Relaxed point defects in LiCu4Mg9BeAl5Te20 (I-4)

Each is one defect in a periodic cell, named by the atoms that it adds and removes. Nearby atoms may have rearranged, and its site needn't be the most stable one. Unless it was free, the lattice is the bulk crystal's, which may come from another functional.

Be in place of one Te atom (Al10Be3Cu8Li2Mg18Te39, charge -4), relaxed in r2SCAN+rVV10:
80
Lattice="0 0 12.428 13.8268 0 0 0 13.8268 0" pbc="T T T"
Mg 1.597 9.474 0.147
Mg 6.613 6.814 0.265
Cu 3.161 4.814 0.821
Be 4.439 6.516 1.257
Te 10.243 3.455 1.42
Te 9.157 7.525 1.401
Te 6.348 2.033 1.532
Te 7.46 11.799 1.5
Te 11.846 12.986 1.532
Te 1.954 0.883 1.58
Te 3.653 10.522 1.614
Te 13.103 8.85 1.67
Te 0.678 4.925 1.763
Mg 5.196 4.576 2.503
Al 4.125 8.065 2.828
Al 9.695 5.521 2.997
Mg 8.19 9.57 3.037
Al 6.914 0.013 3.07
Mg 11.108 1.379 3.067
Al 12.414 10.95 3.122
Mg 2.757 12.56 3.145
Al 1.441 2.894 3.217
Be 0.011 6.925 3.169
Te 7.554 4.924 4.398
Te 11.804 6.148 4.506
Te 1.895 7.711 4.553
Te 6.048 8.889 4.632
Te 10.302 10.511 4.638
Te 8.948 0.591 4.656
Te 13.189 2.21 4.714
Te 3.543 3.36 4.694
Te 0.603 11.641 4.659
Te 4.931 13.304 4.73
Mg 8.151 2.829 6.119
Mg 2.644 5.542 6.143
Mg 11.012 8.285 6.132
Cu 12.401 4.235 6.159
Li 6.854 6.857 6.192
Cu 1.299 9.631 6.159
Mg 5.56 11.046 6.234
Cu 9.609 12.466 6.229
Mg 13.798 13.817 6.216
Cu 4.181 1.416 6.289
Te 13.133 9.007 7.633
Te 2.2 0.572 7.742
Te 10.386 3.523 7.653
Te 0.499 4.929 7.726
Te 3.325 10.279 7.696
Te 11.577 13.221 7.748
Te 4.832 6.047 7.834
Te 8.865 7.746 7.791
Te 6.148 1.961 7.892
Te 7.678 11.905 7.865
Al 10.909 1.472 9.217
Mg 1.335 2.798 9.232
Al 2.869 12.329 9.245
Be 6.903 0.003 9.269
Al 0.723 7.267 9.309
Mg 12.474 11.05 9.288
Al 5.502 4.067 9.42
Mg 9.812 5.673 9.423
Al 8.261 9.766 9.387
Mg 3.791 8.093 9.514
Te 8.821 0.776 10.715
Te 4.998 13.005 10.695
Te 12.944 2 10.801
Te 12.119 6.459 10.78
Te 3.441 3.431 10.948
Te 7.574 4.768 10.875
Te 6.262 9.045 10.851
Te 10.364 10.247 10.934
Te 0.9 11.646 10.865
Te 2.867 7.143 11.912
Cu 8.227 2.732 12.325
Cu 5.537 11.038 12.32
Li 0.042 13.768 12.331
Mg 4.22 1.249 12.413
Mg 12.47 4.283 12.398
Cu 11.212 8.222 12.415
Mg 9.624 12.48 12.367

Be in place of one Te atom (Al10Be3Cu8Li2Mg18Te39, charge +1, atomic moments summing to 0.4 μB), loosely relaxed in r2SCAN+rVV10:
80
Lattice="0 0 12.428 13.8268 0 0 0 13.8268 0" pbc="T T T"
Mg 0.809 9.633 0.143
Cu 11.778 9.028 0.788
Te 3.391 10.281 1.341
Te 10.324 3.422 1.411
Te 6.395 2.017 1.502
Te 4.784 6.264 1.486
Te 9.301 7.64 1.485
Te 7.361 11.801 1.463
Te 11.811 13.017 1.49
Te 2.035 0.769 1.586
Te 0.916 4.839 1.612
Al 12.447 10.653 2.487
Al 9.794 5.461 2.933
Al 4.049 8.322 2.931
Be 11.097 8.675 2.965
Mg 11.091 1.317 3.102
Mg 5.639 4.157 3.096
Mg 8.109 9.699 3.097
Mg 2.757 12.344 3.088
Al 6.887 13.807 3.082
Al 1.535 2.769 3.168
Be 0.334 6.398 3.306
Te 11.912 6.59 4.184
Te 0.459 11.4 4.373
Te 1.981 7.648 4.488
Te 13.236 2.223 4.647
Te 7.862 4.955 4.607
Te 5.992 8.861 4.613
Te 10.337 10.47 4.587
Te 8.932 0.523 4.656
Te 4.884 13.246 4.675
Te 3.538 3.339 4.755
Mg 13.797 13.65 5.996
Cu 1.317 9.635 6.051
Mg 8.278 2.713 6.219
Mg 2.809 5.573 6.204
Li 6.972 6.933 6.228
Mg 5.592 11.082 6.242
Cu 4.221 1.34 6.273
Mg 11.099 8.42 6.294
Cu 9.55 12.501 6.316
Cu 12.625 3.776 6.526
Te 2.155 0.548 7.595
Te 3.31 10.334 7.602
Te 11.619 13.195 7.672
Te 10.448 3.526 7.76
Te 0.605 4.986 7.766
Te 4.976 6.099 7.826
Te 13.327 8.975 7.768
Te 6.163 1.933 7.868
Te 8.953 7.763 7.871
Te 7.693 11.849 7.93
Al 10.966 1.401 9.228
Mg 1.38 2.703 9.199
Al 2.855 12.394 9.183
Be 6.918 -0.001 9.29
Mg 4.143 8.307 9.344
Mg 12.527 11.152 9.342
Al 5.545 4.047 9.365
Al 0.037 6.973 9.408
Mg 9.823 5.667 9.504
Al 8.422 9.789 9.462
Te 8.838 0.78 10.691
Te 4.958 13.073 10.664
Te 12.997 2.034 10.765
Te 0.901 11.876 10.841
Te 3.463 3.548 10.888
Te 7.591 4.715 10.91
Te 6.305 9.191 10.894
Te 2.021 7.568 10.995
Te 11.919 6.624 11.139
Te 10.486 10.29 11.059
Cu 8.315 2.698 12.345
Mg 6.934 6.974 12.35
Cu 5.391 11.145 12.339
Li 0.005 0.058 12.375
Mg 4.205 1.326 12.373
Mg 12.54 4.236 12.377
Cu 2.817 5.556 12.39
Mg 9.581 12.536 12.378

Be in place of one Te atom (Al10Be3Cu8Li2Mg18Te39, charge +3, atomic moments summing to 0.5 μB), loosely relaxed in r2SCAN+rVV10:
80
Lattice="0 0 12.428 13.8268 0 0 0 13.8268 0" pbc="T T T"
Li 0.1 0 0.048
Cu 2.644 5.484 0.014
Cu 11.044 8.285 0.014
Te 10.054 3.42 1.405
Te 4.686 6.147 1.423
Te 3.499 10.351 1.399
Te 7.471 11.745 1.436
Te 9.069 7.523 1.482
Te 11.853 13.003 1.546
Te 0.625 5.079 1.59
Te 12.966 8.925 1.592
Te 6.097 1.951 1.876
Al 3.994 8.208 2.801
Be 13.72 7.027 2.921
Mg 10.907 1.324 3.024
Al 9.718 5.493 2.989
Mg 8.196 9.618 3.082
Al 12.301 10.957 3.125
Al 7.006 13.616 3.137
Mg 5.597 4.38 3.309
Be 4.568 1.552 3.723
Al 0.636 4.171 4.077
Mg 2.994 10.884 4.088
Te 11.881 6.145 4.426
Te 1.881 7.717 4.373
Te 13.143 1.98 4.483
Te 5.851 9.028 4.524
Te 4.789 13.127 4.567
Te 8.898 0.5 4.74
Te 3.344 3.343 4.653
Te 7.827 5.017 4.737
Te 10.289 10.423 4.719
Te 0.452 11.701 4.667
Cu 12.596 4.098 5.911
Cu 1.334 9.669 6.014
Cu 4.274 1.366 6.11
Li 6.861 7.1 6.137
Mg 2.588 5.671 6.176
Mg 11.084 8.22 6.191
Cu 9.688 12.404 6.246
Mg 13.791 0.036 6.308
Mg 8.268 2.734 6.259
Mg 5.641 11.083 6.422
Te 10.557 3.456 7.614
Te 4.864 6.112 7.642
Te 3.287 10.378 7.616
Te 2.279 0.651 7.652
Te 0.502 4.816 7.733
Te 13.308 8.897 7.68
Te 8.854 7.755 7.778
Te 11.578 13.205 7.793
Te 6.125 1.918 7.858
Te 7.771 11.881 7.881
Al 5.295 4.091 9.218
Mg 9.606 5.51 9.246
Al 2.857 12.457 9.209
Be 6.884 13.732 9.25
Al 10.942 1.45 9.263
Mg 1.297 2.66 9.315
Al 13.749 6.866 9.29
Mg 4.094 8.236 9.28
Mg 12.501 11.046 9.286
Al 8.329 9.751 9.383
Te 8.747 0.732 10.726
Te 5.005 12.995 10.694
Te 7.353 4.666 10.783
Te 11.701 6.37 10.848
Te 6.229 9.12 10.841
Te 0.879 11.875 10.808
Te 12.936 1.972 10.899
Te 1.967 7.394 10.852
Te 10.379 10.25 10.917
Te 3.409 3.478 10.956
Mg 5.493 1.75 11.538
Cu 8.168 2.732 12.204
Mg 12.334 4.207 12.426
Mg 6.881 6.916 12.357
Mg 1.274 9.61 12.366
Cu 5.511 11.078 12.357
Mg 9.683 12.47 12.365

Be in place of one Te atom (Al10Be3Cu8Li2Mg18Te39, charge -1, atomic moments summing to 0.5 μB), loosely relaxed in r2SCAN+rVV10:
80
Lattice="0 0 12.428 13.8268 0 0 0 13.8268 0" pbc="T T T"
Mg 4.178 1.325 -0.001
Mg 12.554 4.211 0.017
Cu 2.785 5.566 0.049
Cu 11.815 8.399 0.049
Mg 9.63 12.455 0.022
Li 13.737 13.733 0.029
Mg 7.165 7.003 0.069
Mg 0.581 9.29 0.058
Te 3.22 10.263 1.334
Te 6.378 2.027 1.526
Te 10.306 3.464 1.465
Te 4.818 6.348 1.476
Te 9.563 7.683 1.494
Te 7.35 11.776 1.506
Te 1.965 0.818 1.578
Te 0.846 4.981 1.676
Te 11.79 12.862 1.678
Be 12.695 8.685 2.032
Al 9.891 5.539 3.029
Be 0.016 6.9 3.05
Al 4 8.374 2.963
Mg 11.095 1.298 3.084
Al 1.455 2.854 3.149
Mg 5.601 4.207 3.078
Mg 8.328 9.687 3.11
Mg 2.678 12.378 3.086
Al 6.885 13.81 3.106
Al 12.353 10.66 3.215
Te 11.958 6.17 4.543
Te 1.92 7.703 4.473
Te 6.034 8.944 4.543
Te 7.824 5.007 4.581
Te 8.903 0.578 4.678
Te 13.217 2.227 4.66
Te 3.51 3.347 4.731
Te 0.571 11.61 4.713
Te 4.842 13.269 4.663
Te 10.252 10.558 4.891
Mg 2.74 5.607 6.135
Cu 1.403 9.635 6.136
Mg 0.008 0.008 6.2
Mg 8.233 2.77 6.209
Cu 12.464 4.192 6.15
Li 6.9 6.982 6.183
Mg 11.092 8.289 6.187
Mg 5.591 11.116 6.229
Cu 4.218 1.368 6.288
Cu 9.54 12.548 6.357
Te 10.476 3.473 7.671
Te 0.594 4.845 7.698
Te 13.309 8.917 7.722
Te 3.375 10.331 7.691
Te 11.6 13.249 7.74
Te 2.227 0.585 7.758
Te 4.933 6.071 7.795
Te 8.887 7.795 7.82
Te 6.158 1.945 7.917
Te 7.642 11.926 7.963
Al 10.949 1.435 9.281
Mg 1.362 2.716 9.323
Mg 9.666 5.58 9.311
Al 0.065 6.871 9.268
Mg 12.509 11.104 9.283
Al 2.832 12.351 9.295
Be 6.89 0.008 9.372
Al 5.508 4.065 9.395
Mg 4.206 8.266 9.378
Al 8.378 9.818 9.429
Te 8.844 0.757 10.773
Te 11.861 6.345 10.832
Te 4.941 13.05 10.765
Te 12.98 1.971 10.862
Te 7.561 4.724 10.932
Te 2.025 7.46 10.892
Te 0.843 11.735 10.887
Te 3.464 3.563 10.965
Te 6.336 9.151 10.959
Te 10.462 10.243 10.977
Cu 8.316 2.714 12.379
Cu 5.328 11.078 12.42

Be in place of one Te atom (Al10Be3Cu8Li2Mg18Te39, charge -3, atomic moments summing to 0.4 μB), loosely relaxed in r2SCAN+rVV10:
80
Lattice="0 0 12.428 13.8268 0 0 0 13.8268 0" pbc="T T T"
Mg 6.568 6.885 0.173
Mg 1.559 9.525 0.202
Cu 3.254 4.833 0.674
Te 10.291 3.461 1.405
Be 4.345 6.565 1.371
Te 9.087 7.506 1.394
Te 6.363 2.014 1.525
Te 7.461 11.8 1.498
Te 11.843 12.967 1.533
Te 1.949 0.885 1.577
Te 3.646 10.594 1.614
Te 13.069 8.831 1.676
Te 0.793 4.91 1.76
Mg 5.161 4.464 2.533
Al 4.186 8.242 2.861
Al 9.697 5.504 2.983
Mg 8.227 9.598 3.038
Al 6.924 0.003 3.089
Mg 11.097 1.358 3.059
Be 0.047 6.915 3.144
Al 12.403 10.941 3.135
Al 1.408 2.854 3.248
Mg 2.75 12.608 3.187
Te 7.551 4.912 4.376
Te 11.822 6.137 4.476
Te 1.96 7.721 4.508
Te 8.953 0.579 4.673
Te 13.162 2.19 4.73
Te 3.532 3.347 4.69
Te 6.093 8.911 4.654
Te 10.31 10.497 4.671
Te 0.599 11.638 4.658
Te 4.944 13.31 4.748
Mg 8.167 2.834 6.116
Cu 12.371 4.227 6.148
Mg 2.682 5.555 6.126
Mg 11.002 8.241 6.132
Cu 1.319 9.628 6.13
Li 6.865 6.837 6.195
Mg 13.791 13.797 6.235
Cu 4.208 1.424 6.297
Mg 5.564 11.062 6.26
Cu 9.602 12.453 6.252
Te 13.145 8.997 7.598
Te 2.208 0.583 7.733
Te 10.378 3.539 7.68
Te 0.508 4.915 7.665
Te 3.318 10.288 7.683
Te 4.84 6.055 7.842
Te 8.86 7.723 7.817
Te 11.57 13.211 7.766
Te 6.17 1.963 7.893
Te 7.678 11.888 7.895
Al 10.913 1.472 9.226
Mg 1.314 2.796 9.214
Al 0.714 7.238 9.196
Al 2.866 12.335 9.238
Be 6.911 0.004 9.286
Mg 12.463 11.024 9.289
Al 5.515 4.062 9.404
Al 8.25 9.744 9.41
Mg 9.824 5.68 9.474
Mg 3.623 8.048 9.467
Te 8.824 0.784 10.726
Te 4.994 13.015 10.691
Te 12.957 1.997 10.804
Te 12.17 6.467 10.783
Te 6.169 9.061 10.811
Te 3.451 3.415 10.918
Te 7.538 4.778 10.929
Te 10.35 10.226 10.945
Te 0.893 11.639 10.854
Te 2.836 7.193 11.96
Cu 8.26 2.738 12.344
Cu 5.538 11.06 12.316
Li 0.033 13.753 12.334
Mg 4.219 1.243 12.418
Mg 12.547 4.288 12.402
Cu 11.176 8.194 12.414
Mg 9.625 12.479 12.363

Al in place of one Te atom (Al11Be2Cu8Li2Mg18Te39, charge +3), relaxed in r2SCAN+rVV10:
80
Lattice="0 0 12.428 13.8268 0 0 0 13.8268 0" pbc="T T T"
Mg 12.359 4.167 0.033
Cu 11.06 8.292 0.048
Li 0.101 13.8 0.022
Te 10.063 3.389 1.449
Te 4.67 6.177 1.4
Te 3.501 10.389 1.431
Te 9.071 7.519 1.498
Te 7.464 11.802 1.48
Te 0.734 4.907 1.636
Te 13.009 8.813 1.642
Te 11.898 12.968 1.571
Te 6.005 1.974 1.778
Al 3.997 8.222 2.808
Al 3.555 1.367 3.001
Al 9.749 5.497 3.019
Be 13.759 6.882 3.03
Mg 11.067 1.327 3.071
Mg 8.222 9.645 3.074
Al 12.343 10.893 3.132
Al 6.985 13.719 3.133
Al 1.452 2.905 3.212
Mg 5.642 4.396 3.246
Mg 3.056 10.899 4.142
Te 1.895 7.709 4.392
Te 11.878 6.123 4.472
Te 5.87 9.045 4.518
Te 13.205 2.227 4.639
Te 0.489 11.709 4.646
Te 4.751 13.255 4.554
Te 8.925 0.561 4.704
Te 7.825 5.024 4.736
Te 10.306 10.444 4.722
Te 3.482 3.599 4.874
Cu 1.332 9.673 6.022
Cu 4.155 1.429 6.105
Cu 12.418 4.212 6.107
Li 6.89 7.116 6.144
Mg 13.746 0.046 6.246
Mg 11.085 8.216 6.172
Cu 9.664 12.443 6.213
Mg 8.229 2.741 6.271
Mg 2.579 5.848 6.351
Mg 5.629 11.09 6.403
Te 3.285 10.393 7.614
Te 2.202 0.663 7.651
Te 10.475 3.461 7.685
Te 4.917 6.207 7.728
Te 13.296 8.916 7.688
Te 0.465 4.864 7.757
Te 8.878 7.768 7.808
Te 11.555 13.225 7.775
Te 6.069 1.927 7.855
Te 7.76 11.896 7.862
Al 5.302 4.129 9.228
Al 2.836 12.479 9.195
Be 6.865 13.728 9.246
Al 10.916 1.442 9.287
Mg 1.27 2.697 9.308
Mg 9.613 5.542 9.316
Al 13.751 6.898 9.32
Mg 12.492 11.071 9.277
Mg 4.111 8.311 9.357
Al 8.349 9.778 9.393
Te 8.728 0.724 10.746
Te 4.978 13.001 10.69
Te 7.361 4.653 10.821
Te 0.878 11.855 10.804
Te 12.929 1.955 10.903
Te 3.41 3.472 10.937
Te 11.732 6.359 10.91
Te 1.971 7.424 10.88
Te 6.269 9.165 10.885
Te 10.398 10.265 10.945
Mg 5.569 1.78 11.39
Cu 8.113 2.696 12.297
Cu 2.628 5.465 12.412
Mg 6.891 6.924 12.363
Mg 1.27 9.618 12.412
Cu 5.515 11.118 12.39
Mg 9.689 12.482 12.404

Al in place of one Te atom (Al11Be2Cu8Li2Mg18Te39, charge -1), loosely relaxed in r2SCAN+rVV10:
80
Lattice="0 0 12.428 13.8268 0 0 0 13.8268 0" pbc="T T T"
Mg 4.185 1.318 0.01
Mg 9.581 12.491 0.037
Li 13.742 13.77 0.04
Mg 12.57 4.239 0.05
Cu 2.776 5.552 0.087
Mg 7.201 7.03 0.087
Te 3.191 10.245 1.327
Te 6.384 2.032 1.529
Te 10.307 3.505 1.482
Te 4.837 6.353 1.466
Te 9.635 7.724 1.526
Te 7.326 11.773 1.518
Te 1.985 0.772 1.587
Te 0.863 4.931 1.732
Te 11.752 12.96 1.657
Al 12.788 8.568 2.006
Al 3.967 8.348 2.964
Mg 11.081 1.366 3.119
Mg 5.606 4.216 3.074
Al 9.918 5.558 3.08
Mg 8.321 9.698 3.124
Mg 2.683 12.347 3.093
Al 6.877 13.817 3.111
Al 1.477 2.805 3.162
Be 13.818 6.797 3.151
Al 12.288 10.797 3.18
Te 1.944 7.64 4.525
Te 6.019 8.94 4.526
Te 7.816 5.017 4.585
Te 8.889 0.596 4.683
Te 13.24 2.193 4.685
Te 3.535 3.336 4.73
Te 11.951 6.058 4.671
Te 0.559 11.577 4.703
Te 4.836 13.272 4.665
Te 10.25 10.569 4.901
Cu 1.4 9.6 6.132
Mg 8.224 2.786 6.219
Cu 12.456 4.096 6.239
Mg 2.773 5.569 6.175
Li 6.898 6.993 6.181
Mg 11.109 8.277 6.176
Mg 5.578 11.108 6.209
Mg 0.019 13.798 6.203
Cu 4.242 1.378 6.293
Cu 9.533 12.566 6.354
Te 2.237 0.606 7.738
Te 10.45 3.455 7.718
Te 0.609 4.813 7.722
Te 13.314 8.903 7.733
Te 3.373 10.325 7.687
Te 11.591 13.27 7.732
Te 4.959 6.071 7.819
Te 8.888 7.809 7.807
Te 6.158 1.963 7.937
Te 7.613 11.954 7.936
Mg 12.5 11.117 9.239
Al 10.94 1.428 9.312
Mg 9.669 5.601 9.314
Al 0.068 6.847 9.269
Al 2.868 12.379 9.253
Be 6.884 0.024 9.374
Mg 1.368 2.698 9.353
Al 5.518 4.076 9.427
Mg 4.203 8.262 9.382
Al 8.329 9.841 9.382
Te 8.826 0.774 10.784
Te 11.86 6.365 10.843
Te 0.837 11.841 10.811
Te 4.948 13.05 10.766
Te 12.97 1.994 10.882
Te 2.033 7.432 10.892
Te 10.4 10.346 10.902
Te 3.469 3.562 10.988
Te 7.577 4.748 10.951
Te 6.333 9.154 10.962
Cu 11.8 8.581 12.252
Mg 0.603 9.419 12.252
Cu 8.323 2.736 12.395
Cu 5.303 11.07 12.426

Al in place of one Te atom (Al11Be2Cu8Li2Mg18Te39, charge -3), relaxed in r2SCAN+rVV10:
80
Lattice="0 0 12.428 13.8268 0 0 0 13.8268 0" pbc="T T T"
Mg 12.497 4.279 0.041
Cu 2.62 5.565 0.031
Mg 6.876 6.916 0.04
Cu 11.184 8.331 0.042
Mg 9.715 12.492 0.021
Mg 1.008 9.642 0.339
Te 3.582 10.37 1.413
Te 6.379 2.038 1.519
Te 10.27 3.47 1.485
Te 4.626 6.298 1.515
Te 9.104 7.524 1.498
Te 7.485 11.803 1.524
Te 2.01 0.771 1.575
Te 11.87 12.986 1.606
Te 0.778 4.931 1.737
Al 12.879 8.488 1.657
Al 12.549 10.611 2.875
Al 4.008 8.369 3.036
Mg 11.121 1.327 3.086
Al 1.439 2.807 3.132
Mg 5.566 4.206 3.083
Al 9.804 5.539 3.055
Be 0.004 6.929 3.071
Mg 8.359 9.667 3.138
Mg 2.708 12.374 3.128
Al 6.937 13.823 3.095
Te 1.938 7.691 4.537
Te 7.756 4.948 4.631
Te 11.889 6.115 4.577
Te 6.067 8.922 4.591
Te 4.886 13.304 4.649
Te 8.943 0.57 4.683
Te 13.23 2.207 4.706
Te 3.482 3.353 4.728
Te 0.591 11.62 4.69
Te 10.371 10.592 4.754
Mg 11.111 8.338 6.094
Cu 1.39 9.66 6.139
Mg 8.228 2.732 6.221
Cu 12.425 4.191 6.176
Mg 2.738 5.608 6.167
Li 6.923 6.96 6.216
Mg 5.576 11.124 6.197
Mg 0.009 13.788 6.218
Cu 4.229 1.393 6.263
Cu 9.585 12.47 6.316
Te 2.235 0.649 7.736
Te 10.462 3.413 7.679
Te 0.557 4.901 7.726
Te 13.289 8.944 7.724
Te 3.376 10.369 7.679
Te 4.937 6.062 7.807
Te 8.927 7.815 7.772
Te 11.613 13.188 7.786
Te 6.147 1.946 7.917
Te 7.619 11.961 7.896
Be 6.906 0.02 9.342
Al 10.96 1.402 9.292
Mg 1.343 2.763 9.312
Mg 9.66 5.574 9.251
Al 0.011 6.933 9.326
Al 2.869 12.416 9.259
Al 5.493 4.055 9.398
Mg 4.128 8.261 9.358
Al 8.348 9.845 9.36
Mg 12.529 11.053 9.385
Te 4.994 13.07 10.746
Te 8.846 0.754 10.768
Te 11.764 6.36 10.824
Te 12.975 2.034 10.864
Te 7.546 4.713 10.893
Te 1.983 7.537 10.928
Te 6.307 9.125 10.882
Te 0.927 11.802 10.867
Te 3.443 3.576 10.973
Te 10.368 10.253 10.963
Mg 4.189 1.325 12.412
Cu 8.311 2.722 12.363
Cu 5.568 11.113 12.362
Li 13.8 13.794 12.398

Al in place of one Te atom (Al11Be2Cu8Li2Mg18Te39, charge -2, atomic moments summing to 0.3 μB), loosely relaxed in r2SCAN+rVV10:
80
Lattice="0 0 12.428 13.8268 0 0 0 13.8268 0" pbc="T T T"
Mg 4.188 1.311 0.005
Mg 9.632 12.494 0.037
Li 13.765 13.787 0.012
Mg 12.525 4.267 0.053
Cu 2.7 5.549 0.062
Mg 7.058 6.978 0.12
Te 3.339 10.287 1.341
Te 6.379 2.025 1.536
Te 10.282 3.489 1.488
Te 4.726 6.319 1.496
Te 9.41 7.631 1.475
Te 7.396 11.781 1.531
Te 1.994 0.767 1.587
Te 11.799 12.982 1.639
Te 0.822 4.926 1.737
Al 12.918 8.584 1.932
Al 3.968 8.359 2.992
Mg 11.091 1.357 3.113
Mg 5.583 4.206 3.086
Al 9.848 5.569 3.053
Be 0.014 6.832 3.141
Mg 8.338 9.65 3.112
Al 12.404 10.758 3.083
Mg 2.695 12.343 3.102
Al 6.902 13.812 3.114
Al 1.457 2.802 3.152
Te 6.033 8.93 4.544
Te 7.785 4.988 4.607
Te 11.915 6.08 4.628
Te 1.947 7.651 4.553
Te 8.911 0.583 4.693
Te 13.232 2.201 4.697
Te 3.508 3.333 4.735
Te 0.582 11.618 4.724
Te 4.854 13.276 4.663
Te 10.303 10.577 4.828
Mg 11.114 8.3 6.136
Cu 1.394 9.627 6.137
Mg 8.225 2.767 6.226
Cu 12.43 4.141 6.211
Mg 2.77 5.576 6.183
Li 6.899 6.981 6.194
Mg 5.581 11.105 6.206
Mg 0.021 13.812 6.23
Cu 4.237 1.377 6.283
Cu 9.554 12.515 6.338
Te 10.449 3.447 7.716
Te 0.584 4.845 7.717
Te 13.301 8.921 7.729
Te 3.374 10.341 7.687
Te 2.245 0.627 7.756
Te 4.954 6.061 7.827
Te 8.904 7.808 7.79
Te 11.594 13.246 7.75
Te 6.155 1.947 7.934
Te 7.62 11.939 7.927
Al 10.941 1.42 9.309
Mg 1.35 2.728 9.345
Mg 9.658 5.598 9.311
Al 0.044 6.877 9.283
Mg 12.503 11.094 9.292
Al 2.877 12.391 9.262
Be 6.896 0.012 9.364
Al 5.508 4.058 9.425
Mg 4.179 8.262 9.378
Al 8.334 9.825 9.384
Te 8.829 0.766 10.783
Te 11.83 6.381 10.838
Te 0.864 11.839 10.822
Te 4.973 13.049 10.765
Te 12.962 2.02 10.882
Te 7.551 4.734 10.941
Te 2.012 7.465 10.897
Te 6.321 9.132 10.938
Te 10.389 10.319 10.926
Te 3.455 3.557 10.989
Cu 11.801 8.583 12.277
Cu 8.311 2.73 12.386
Mg 0.721 9.491 12.423
Cu 5.415 11.079 12.418

Al in place of one Cu atom (Al11Be2Cu7Li2Mg18Te40, charge +2), loosely relaxed in r2SCAN+rVV10:
80
Lattice="0 0 12.428 13.8268 0 0 0 13.8268 0" pbc="T T T"
Li 13.783 0.02 0.005
Mg 12.503 4.198 0.017
Mg 4.154 1.41 0.052
Cu 2.675 5.501 0.065
Mg 6.945 6.844 0.08
Cu 11.173 8.283 0.062
Te 6.387 2.046 1.51
Te 10.278 3.431 1.463
Te 4.673 6.278 1.508
Te 9.181 7.509 1.513
Te 3.509 10.387 1.482
Te 7.511 11.809 1.541
Te 1.939 0.892 1.581
Te 11.827 12.959 1.606
Te 0.761 4.989 1.701
Te 13.074 8.841 1.706
Al 6.867 0.079 3.14
Mg 11.107 1.358 3.121
Mg 5.579 4.182 3.129
Al 9.817 5.463 3.052
Be 0.004 6.904 3.108
Al 4.065 8.263 3.08
Mg 8.299 9.549 3.139
Al 1.415 2.902 3.198
Al 12.393 10.941 3.177
Mg 2.686 12.585 3.151
Te 11.909 6.15 4.525
Te 1.935 7.688 4.52
Te 7.79 4.93 4.631
Te 6.056 8.907 4.63
Te 8.929 0.525 4.665
Te 13.216 2.225 4.713
Te 0.615 11.59 4.691
Te 4.875 13.285 4.694
Te 3.481 3.35 4.758
Te 10.345 10.473 4.759
Cu 12.438 4.222 6.148
Mg 8.238 2.707 6.229
Mg 2.719 5.579 6.198
Li 6.921 6.908 6.209
Mg 11.109 8.232 6.197
Cu 1.375 9.602 6.151
Mg 5.591 11.115 6.24
Mg 0.004 13.822 6.214
Cu 4.217 1.388 6.284
Cu 9.611 12.452 6.268
Te 2.239 0.605 7.744
Te 10.462 3.488 7.657
Te 0.536 4.884 7.727
Te 13.289 8.934 7.738
Te 3.358 10.336 7.669
Te 11.593 13.224 7.722
Te 4.943 6.042 7.793
Te 8.88 7.797 7.813
Te 6.142 1.917 7.92
Te 7.682 11.923 7.907
Al 10.96 1.454 9.229
Al 2.794 12.355 9.219
Be 6.99 0.029 9.307
Mg 1.317 2.736 9.305
Mg 9.661 5.572 9.321
Al 13.814 6.897 9.304
Mg 4.092 8.204 9.286
Al 8.427 9.846 9.348
Mg 12.479 11.098 9.277
Al 5.482 4.033 9.393
Te 8.851 0.805 10.734
Te 4.963 13.094 10.743
Te 12.953 1.989 10.836
Te 3.423 3.556 10.947
Te 7.528 4.702 10.892
Te 11.803 6.371 10.893
Te 2.011 7.421 10.906
Te 6.31 9.095 10.884
Te 0.834 11.858 10.855
Te 10.415 10.26 10.977
Mg 9.712 12.543 12.328
Cu 8.313 2.734 12.361
Mg 1.249 9.601 12.371
Al 5.545 11.103 12.385

Al in place of one Be atom (Al11BeCu8Li2Mg18Te40, charge +1), relaxed in r2SCAN+rVV10:
80
Lattice="0 0 12.428 13.8268 0 0 0 13.8268 0" pbc="T T T"
Cu 2.738 5.532 0.026
Cu 11.079 8.294 0.022
Li 0.002 13.824 -0.001
Te 6.378 2.019 1.526
Te 10.259 3.427 1.462
Te 4.694 6.295 1.519
Te 9.131 7.528 1.519
Te 3.563 10.395 1.464
Te 7.445 11.803 1.526
Te 1.992 0.839 1.58
Te 0.803 4.877 1.612
Te 13.02 8.948 1.611
Te 11.835 12.984 1.577
Al 9.721 5.462 3.009
Al 4.104 8.359 3.01
Mg 11.081 1.341 3.124
Mg 5.571 4.164 3.088
Al -0.001 6.912 3.106
Mg 8.257 9.659 3.089
Mg 2.75 12.482 3.125
Al 6.913 13.824 3.107
Al 1.448 2.806 3.205
Al 12.379 11.018 3.203
Te 7.754 4.919 4.634
Te 11.791 6.107 4.601
Te 2.033 7.714 4.6
Te 6.071 8.904 4.634
Te 8.935 0.533 4.686
Te 13.21 2.215 4.697
Te 3.483 3.348 4.748
Te 10.344 10.477 4.749
Te 0.617 11.607 4.693
Te 4.892 13.292 4.689
Mg 8.237 2.702 6.233
Cu 12.444 4.168 6.189
Mg 2.74 5.53 6.246
Li 6.914 6.912 6.212
Mg 11.083 8.292 6.246
Cu 1.379 9.656 6.19
Mg 5.589 11.12 6.234
Mg 0 13.823 6.236
Cu 4.226 1.383 6.279
Cu 9.598 12.443 6.278
Te 2.233 0.616 7.728
Te 10.458 3.468 7.686
Te 0.532 4.884 7.747
Te 13.291 8.938 7.747
Te 3.366 10.353 7.686
Te 11.592 13.206 7.728
Te 4.945 6.043 7.81
Te 8.88 7.78 7.814
Te 6.149 1.922 7.906
Te 7.677 11.902 7.905
Al 10.936 1.412 9.252
Mg 1.343 2.722 9.313
Mg 9.638 5.571 9.328
Al -0.001 6.912 9.319
Mg 4.191 8.252 9.327
Mg 12.485 11.101 9.312
Al 2.892 12.41 9.251
Be 6.916 13.825 9.32
Al 5.499 4.022 9.389
Al 8.327 9.804 9.39
Te 8.837 0.763 10.736
Te 4.991 13.061 10.734
Te 12.96 1.966 10.828
Te 0.868 11.856 10.827
Te 7.531 4.681 10.911
Te 11.801 6.379 10.894
Te 2.025 7.445 10.891
Te 6.294 9.145 10.913
Te 3.443 3.545 10.956
Te 10.383 10.28 10.955
Mg 4.209 1.322 12.407
Cu 8.291 2.686 12.361
Mg 12.445 4.17 12.394
Mg 6.912 6.911 12.407
Mg 1.38 9.652 12.394
Cu 5.528 11.138 12.362
Mg 9.617 12.501 12.409
